Relaxed structures from a DFT study of SiH2(NHtBu)2 adsorbed on 4H-SiC(0001), with one OH on each top Si atom

They can include metastable forms and reference structures, such as a clean host or a free molecule. Learned potentials proposed many of the starting structures, and made any amorphous part.

A slab (C96H66N2O22Si89), relaxed in r2SCAN+rVV10 with the first 66 atoms held:
275
Lattice="14.0911 0 0 -4.026 12.7843 0 0 0 35" pbc="T T F"
H 0 0 5
H 3.02 0.581 5
H 6.039 1.162 5
H 9.059 1.743 5
H 12.078 2.324 5
H 1.007 2.905 5
H 4.026 3.486 5
H 7.046 4.067 5
H 10.065 4.649 5
H -1.006 5.23 5
H 2.013 5.811 5
H 5.033 6.392 5
H 8.052 6.973 5
H 11.072 7.554 5
H 0 8.135 5
H 3.02 8.716 5
H 6.039 9.297 5
H 9.059 9.879 5
H -2.013 10.46 5
H 1.007 11.041 5
H 4.026 11.622 5
H 7.046 12.203 5
C 0 0 6.098
C 3.019 0.581 6.098
C 6.039 1.162 6.098
C 9.059 1.743 6.098
C 12.078 2.324 6.098
C 1.006 2.906 6.098
C 4.026 3.487 6.098
C 7.045 4.068 6.098
C 10.065 4.649 6.098
C -1.006 5.23 6.098
C 2.013 5.811 6.098
C 5.032 6.392 6.098
C 8.052 6.973 6.098
C 11.072 7.554 6.098
C 0 8.136 6.098
C 3.019 8.717 6.098
C 6.039 9.298 6.098
C 9.059 9.879 6.098
C -2.013 10.46 6.098
C 1.006 11.041 6.098
C 4.026 11.622 6.098
C 7.045 12.203 6.098
Si 9.394 0 6.729
Si 12.414 0.581 6.729
Si 1.342 1.162 6.729
Si 4.362 1.743 6.729
Si 7.381 2.324 6.729
Si 10.4 2.906 6.729
Si -0.671 3.487 6.729
Si 2.349 4.068 6.729
Si 5.368 4.649 6.729
Si 8.387 5.23 6.729
Si 11.407 5.811 6.729
Si 0.336 6.392 6.729
Si 3.355 6.973 6.729
Si 6.375 7.554 6.729
Si 9.394 8.136 6.729
Si -1.677 8.717 6.729
Si 1.342 9.298 6.729
Si 4.362 9.879 6.729
Si 7.381 10.46 6.729
Si 10.4 11.041 6.729
Si -0.671 11.622 6.729
Si 2.349 12.203 6.729
C 9.395 -0.001 8.617
C 12.413 0.582 8.617
C 1.343 1.162 8.617
C 4.361 1.745 8.617
C 7.382 2.324 8.617
C 10.4 2.907 8.617
C -0.67 3.486 8.617
C 2.348 4.069 8.617
C 5.369 4.648 8.617
C 8.387 5.231 8.617
C 11.408 5.811 8.617
C 0.335 6.393 8.617
C 3.355 6.973 8.617
C 6.374 7.555 8.617
C 9.395 8.135 8.617
C -1.678 8.718 8.617
C 1.343 9.297 8.617
C 4.361 9.88 8.617
C 7.382 10.46 8.617
C 10.4 11.042 8.617
C -0.671 11.622 8.617
C 2.348 12.204 8.617
Si -0.001 0.001 9.246
Si 3.02 0.58 9.246
Si 6.038 1.164 9.245
Si 9.059 1.742 9.245
Si 12.077 2.326 9.246
Si 1.007 2.905 9.246
Si 4.025 3.488 9.246
Si 7.046 4.067 9.245
Si 10.064 4.65 9.245
Si -1.006 5.229 9.245
Si 2.012 5.812 9.246
Si 5.033 6.391 9.245
Si 8.051 6.974 9.245
Si 11.072 7.553 9.245
Si -0.001 8.137 9.246
Si 3.02 8.716 9.245
Si 6.038 9.299 9.245
Si 9.059 9.878 9.245
Si -2.014 10.461 9.246
Si 1.007 11.04 9.245
Si 4.025 11.623 9.245
Si 7.046 12.202 9.245
C -0.002 0.003 11.13
C 3.022 0.578 11.129
C 6.037 1.166 11.128
C 9.062 1.74 11.128
C 12.076 2.327 11.129
C 1.01 2.903 11.13
C 4.024 3.49 11.129
C 7.049 4.065 11.129
C 10.063 4.652 11.128
C -1.003 5.226 11.128
C 2.011 5.815 11.131
C 5.036 6.389 11.128
C 8.049 6.976 11.128
C 11.074 7.551 11.127
C -0.002 8.139 11.129
C 3.022 8.714 11.129
C 6.037 9.301 11.128
C 9.062 9.876 11.128
C -2.015 10.463 11.129
C 1.01 11.039 11.128
C 4.024 11.626 11.129
C 7.049 12.2 11.129
Si 7.713 0.587 11.763
Si 10.74 1.157 11.765
Si -0.339 1.748 11.766
Si 2.688 2.32 11.766
Si 5.7 2.91 11.764
Si 8.727 3.482 11.764
Si 11.739 4.072 11.764
Si 0.675 4.644 11.765
Si 3.687 5.234 11.765
Si 6.714 5.806 11.764
Si 9.725 6.396 11.762
Si -1.338 6.968 11.762
Si 1.673 7.559 11.766
Si 4.701 8.131 11.762
Si 7.713 8.721 11.763
Si 10.74 9.293 11.764
Si -0.339 9.884 11.764
Si 2.688 10.456 11.763
Si 5.7 11.046 11.763
Si 8.727 11.617 11.765
Si -2.352 12.208 11.766
Si 0.675 12.78 11.764
C 7.703 0.591 13.653
C 10.743 1.146 13.657
C -0.35 1.752 13.658
C 2.69 2.309 13.658
C 5.689 2.914 13.656
C 8.73 3.471 13.655
C 11.728 4.076 13.655
C 0.678 4.635 13.658
C 3.677 5.239 13.657
C 6.716 5.795 13.655
C 9.714 6.4 13.652
C -1.336 6.957 13.652
C 1.663 7.565 13.661
C 4.704 8.12 13.653
C 7.703 8.725 13.654
C 10.743 9.281 13.655
C -0.349 9.889 13.654
C 2.69 10.445 13.655
C 5.69 11.049 13.654
C 8.73 11.606 13.656
C -2.363 12.211 13.658
C 0.678 12.77 13.655
Si 14.07 0.006 14.267
Si 3.023 0.559 14.268
Si 6.019 1.169 14.265
Si 9.062 1.721 14.265
Si 12.057 2.331 14.266
Si 1.01 2.884 14.268
Si 4.005 3.493 14.266
Si 7.05 4.046 14.265
Si 10.044 4.656 14.264
Si -1.004 5.209 14.264
Si 1.993 5.818 14.267
Si 5.037 6.371 14.264
Si 8.031 6.979 14.264
Si 11.074 7.53 14.26
Si -0.024 8.145 14.264
Si 3.025 8.698 14.262
Si 6.019 9.304 14.26
Si 9.063 9.856 14.265
Si -2.034 10.466 14.265
Si 1.011 11.021 14.265
Si 4.005 11.631 14.262
Si 7.049 12.18 14.266
O 2.993 0.438 15.915
O 5.892 1.155 15.913
O 9.033 1.599 15.913
O 11.928 2.324 15.915
O 0.979 2.762 15.916
O 3.88 3.482 15.915
O 7.021 3.925 15.914
O 9.917 4.649 15.913
O -1.04 5.09 15.914
O 1.869 5.798 15.915
O 5.009 6.255 15.915
O 7.905 6.968 15.912
O 11.036 7.396 15.908
O -0.162 8.131 15.911
O 3.035 8.583 15.917
O 5.891 9.285 15.91
O 9.033 9.729 15.913
O -2.16 10.438 15.913
O 0.964 10.895 15.91
O 3.878 11.624 15.907
O 7.019 12.052 15.914
O 9.914 12.777 15.915
H 3.832 0.688 16.331
H 0.225 0.783 16.331
H 9.876 1.845 16.325
H 6.26 1.951 16.328
H 1.82 3.015 16.33
H 12.291 3.125 16.323
H 7.864 4.173 16.325
H 4.248 4.278 16.329
H -0.207 5.35 16.337
H 10.275 5.456 16.318
H 5.856 6.492 16.323
H 2.256 6.575 16.345
H -2.206 7.614 16.323
H 8.277 7.763 16.325
H 3.917 8.782 16.277
H 0.077 8.967 16.342
H 9.877 9.972 16.327
H 6.266 10.075 16.33
H -1.766 11.21 16.346
H 7.862 12.299 16.327
H 4.247 12.417 16.326
H 1.771 11.181 16.364
H 2.17 9.248 17.888
H 0.415 6.954 18.008
H 4.442 10.258 17.96
H -0.331 9.707 18.22
H 4.067 7.715 18.379
H -1.957 7.796 18.468
H 0.014 5.325 18.57
H 11.733 6.105 18.823
C 0.349 6.315 18.891
N 2.057 9.431 18.878
C 4.288 10.414 19.029
H 3.866 11.413 19.16
H 1.347 6.217 19.322
C -2.008 7.045 19.259
C 3.95 7.967 19.437
Si 0.457 9.505 19.469
H 5.26 10.375 19.527
C 3.335 9.361 19.601
C -0.631 6.883 19.915
H 3.307 7.214 19.896
H 4.936 7.913 19.907
H 11.344 7.383 19.99
N -0.132 8.18 20.402
H 0.25 10.652 20.39
H -1.117 4.958 20.792
C -0.733 5.932 21.105
C 3.101 9.643 21.083
H 2.687 10.642 21.229
H -0.594 8.457 21.258
H 2.413 8.913 21.515
H 0.247 5.79 21.564
H 4.046 9.584 21.625
H -1.413 6.333 21.861

The free adsorbate (C8H22N2Si), relaxed in r2SCAN+rVV10:
33
C8H22N2Si
Si 1.421 0.651 -0.432
H 2.636 0.712 0.428
H 1.702 1.278 -1.755
C 2.203 -2.923 -0.119
C 0.872 -2.163 -0.085
C 0.528 -1.802 1.358
C -0.236 -3.041 -0.669
N 0.967 -0.938 -0.888
H 2.149 -3.847 0.462
H 2.467 -3.183 -1.147
H 3.003 -2.303 0.289
H -0.413 -1.252 1.407
H 0.439 -2.711 1.956
H 1.306 -1.181 1.807
H -0.329 -3.977 -0.113
H -0.018 -3.291 -1.711
H -1.193 -2.518 -0.637
H 1.069 -1.141 -1.872
C -0.803 3.539 -0.354
C -1.01 2.099 0.129
C -1.639 1.272 -0.99
C -1.933 2.093 1.348
N 0.275 1.503 0.516
H -0.348 4.144 0.435
H -0.138 3.557 -1.219
H -1.751 4.005 -0.635
H -1.005 1.265 -1.881
H -1.787 0.239 -0.674
H -2.603 1.7 -1.27
H -1.488 2.662 2.168
H -2.101 1.072 1.693
H -2.898 2.546 1.11
H 0.653 1.935 1.347
